Relaxed structures from a DFT study of Hf on Ge's site in Ge (Fd-3m); at the measured lattice

They can include metastable forms, forms that only their symmetry keeps from distorting, and reference structures, such as a clean host or a free molecule. Many lattices were held, and may come from another functional. Learned potentials proposed many of the starting structures, and made any amorphous part.

A supercell with the defect (215 Ge and 1 Hf atoms), relaxed in r2SCAN:
216
Lattice="-16.9712 0.0001 0 -0.0001 16.9732 0 0 0 -16.9735" pbc="T T T"
Ge -16.177 11.93 -16.353
Ge -2.214 14.936 -16.35
Ge -16.266 0.708 -16.264
Ge -10.606 0.708 -16.267
Ge -4.977 0.732 -16.266
Ge -13.434 3.537 -16.267
Ge -7.789 3.544 -16.27
Ge -2.124 3.538 -16.267
Ge -16.264 6.362 -16.266
Ge -10.599 6.355 -16.27
Ge -4.953 6.362 -16.266
Ge -13.41 9.165 -16.267
Ge -7.782 9.19 -16.266
Ge -2.124 9.191 -16.263
Ge -10.605 12.021 -16.267
Ge -4.953 12.019 -16.264
Ge -13.434 14.849 -16.264
Ge -7.782 14.851 -16.266
Ge -12.002 2.141 -14.854
Ge -6.379 2.139 -14.851
Ge -0.705 2.128 -14.853
Ge -14.847 4.952 -14.852
Ge -9.19 4.953 -14.852
Ge -3.537 4.952 -14.852
Ge -12.003 7.765 -14.851
Ge -6.378 7.766 -14.853
Ge -0.706 7.778 -14.853
Ge -14.814 10.573 -14.855
Ge -9.192 10.608 -14.852
Ge -12.015 13.439 -14.853
Ge -6.365 13.438 -14.853
Hf -0.69 13.45 -14.866
Ge -9.192 16.269 -14.852
Ge -3.569 16.303 -14.853
Ge -3.569 10.576 -14.842
Ge -14.814 16.302 -14.844
Ge -13.407 0.736 -13.437
Ge -7.781 0.709 -13.435
Ge -2.12 0.714 -13.437
Ge -16.263 3.538 -13.435
Ge -10.597 3.546 -13.434
Ge -4.953 3.538 -13.435
Ge -13.434 6.363 -13.435
Ge -7.786 6.357 -13.434
Ge -2.123 6.364 -13.436
Ge -16.267 9.191 -13.434
Ge -10.605 9.191 -13.435
Ge -4.975 9.169 -13.434
Ge -13.43 12.023 -13.439
Ge -7.78 12.021 -13.436
Ge -2.194 11.95 -13.365
Ge -4.953 14.849 -13.434
Ge -10.605 14.852 -13.435
Ge -16.179 14.938 -13.344
Ge -14.848 2.126 -12.022
Ge -9.192 2.124 -12.021
Ge -3.536 2.124 -12.022
Ge -12.019 4.952 -12.021
Ge -6.366 4.951 -12.021
Ge -0.707 4.952 -12.022
Ge -14.849 7.779 -12.023
Ge -9.192 7.778 -12.021
Ge -3.538 7.775 -12.021
Ge -12.019 10.608 -12.023
Ge -6.369 10.606 -12.021
Ge -0.717 10.576 -11.99
Ge -14.814 13.44 -11.989
Ge -9.192 13.437 -12.022
Ge -3.569 13.428 -11.989
Ge -12.017 16.268 -12.021
Ge -6.365 16.266 -12.023
Ge -0.704 16.302 -11.988
Ge -16.264 0.734 -10.579
Ge -10.607 0.708 -10.606
Ge -4.951 0.706 -10.608
Ge -13.434 3.536 -10.606
Ge -7.779 3.535 -10.606
Ge -2.124 3.539 -10.605
Ge -16.264 6.362 -10.605
Ge -10.608 6.365 -10.606
Ge -4.954 6.362 -10.605
Ge -13.437 9.193 -10.607
Ge -7.781 9.19 -10.605
Ge -2.125 9.168 -10.583
Ge -16.267 12.02 -10.605
Ge -10.605 12.02 -10.605
Ge -4.976 12.019 -10.583
Ge -2.125 14.849 -10.605
Ge -13.41 14.852 -10.581
Ge -7.782 14.851 -10.605
Ge -12.02 2.123 -9.194
Ge -6.363 2.122 -9.195
Ge -0.709 2.14 -9.179
Ge -14.847 4.952 -9.193
Ge -9.192 4.951 -9.194
Ge -3.538 4.951 -9.192
Ge -12.021 7.78 -9.195
Ge -6.364 7.779 -9.194
Ge -0.706 7.766 -9.18
Ge -14.85 10.608 -9.193
Ge -9.192 10.606 -9.193
Ge -3.538 10.606 -9.19
Ge -12.004 13.436 -9.179
Ge -6.378 13.439 -9.18
Ge -0.706 13.439 -9.193
Ge -14.847 16.269 -9.189
Ge -9.191 16.269 -9.193
Ge -3.536 16.267 -9.193
Ge -13.433 0.709 -7.777
Ge -7.779 0.709 -7.779
Ge -2.124 0.709 -7.777
Ge -16.261 3.544 -7.769
Ge -10.607 3.536 -7.778
Ge -4.953 3.535 -7.779
Ge -13.434 6.365 -7.779
Ge -7.78 6.364 -7.778
Ge -2.125 6.357 -7.772
Ge -16.264 9.19 -7.777
Ge -10.608 9.191 -7.779
Ge -4.954 9.19 -7.777
Ge -13.434 12.02 -7.777
Ge -7.786 12.019 -7.772
Ge -2.123 12.021 -7.778
Ge -16.265 14.852 -7.777
Ge -10.6 14.855 -7.769
Ge -4.954 14.851 -7.777
Ge -14.846 2.124 -6.364
Ge -9.192 2.123 -6.365
Ge -3.538 2.124 -6.366
Ge -12.02 4.951 -6.365
Ge -6.364 4.951 -6.366
Ge -0.707 4.953 -6.367
Ge -14.847 7.779 -6.367
Ge -9.192 7.78 -6.366
Ge -3.538 7.778 -6.365
Ge -12.019 10.606 -6.366
Ge -6.366 10.606 -6.365
Ge -0.707 10.607 -6.366
Ge -14.847 13.438 -6.366
Ge -9.19 13.437 -6.368
Ge -3.537 13.437 -6.366
Ge -12.019 16.27 -6.364
Ge -6.365 16.269 -6.366
Ge -0.707 16.269 -6.366
Ge -16.263 0.709 -4.952
Ge -4.953 0.708 -4.951
Ge -7.78 3.536 -4.95
Ge -2.125 3.546 -4.96
Ge -16.261 6.355 -4.958
Ge -10.607 6.364 -4.95
Ge -13.435 9.191 -4.951
Ge -2.124 9.191 -4.953
Ge -16.264 12.02 -4.953
Ge -10.597 12.019 -4.961
Ge -4.953 12.02 -4.953
Ge -13.434 14.852 -4.952
Ge -7.789 14.855 -4.959
Ge -2.124 14.852 -4.953
Ge -10.608 0.709 -4.949
Ge -13.434 3.535 -4.949
Ge -4.953 6.364 -4.949
Ge -7.779 9.191 -4.949
Ge -0.705 2.14 -3.555
Ge -0.708 7.765 -3.554
Ge -12.002 13.44 -3.555
Ge -6.379 13.436 -3.554
Ge -12.021 2.122 -3.536
Ge -6.364 2.123 -3.538
Ge -14.846 4.95 -3.538
Ge -9.192 4.951 -3.537
Ge -3.538 4.951 -3.538
Ge -12.02 7.779 -3.538
Ge -6.363 7.78 -3.537
Ge -14.848 10.607 -3.54
Ge -9.192 10.606 -3.538
Ge -3.536 10.608 -3.538
Ge -0.706 13.438 -3.543
Ge -14.849 16.266 -3.537
Ge -9.193 16.27 -3.538
Ge -3.537 16.268 -3.54
Ge -13.406 12.022 -2.151
Ge -13.437 0.706 -2.12
Ge -7.781 0.709 -2.123
Ge -2.122 0.735 -2.15
Ge -16.264 3.538 -2.123
Ge -10.609 3.535 -2.123
Ge -4.952 3.536 -2.123
Ge -13.434 6.363 -2.124
Ge -7.779 6.365 -2.123
Ge -2.124 6.362 -2.124
Ge -16.264 9.166 -2.147
Ge -10.607 9.191 -2.123
Ge -4.951 9.193 -2.12
Ge -7.781 12.02 -2.124
Ge -2.122 12.024 -2.128
Ge -16.266 14.849 -2.123
Ge -10.606 14.852 -2.123
Ge -4.979 14.852 -2.148
Ge -14.85 2.123 -0.708
Ge -9.193 2.124 -0.711
Ge -3.536 2.125 -0.709
Ge -12.02 4.95 -0.711
Ge -6.365 4.952 -0.71
Ge -0.707 4.952 -0.71
Ge -14.847 7.775 -0.71
Ge -9.191 7.779 -0.71
Ge -3.536 7.778 -0.708
Ge -12.017 10.607 -0.709
Ge -6.366 10.608 -0.708
Ge -0.705 10.575 -0.743
Ge -14.813 13.429 -0.744
Ge -9.192 13.438 -0.71
Ge -3.57 13.44 -0.743
Ge -12.02 16.267 -0.708
Ge -6.369 16.269 -0.71
Ge -0.716 16.301 -0.743
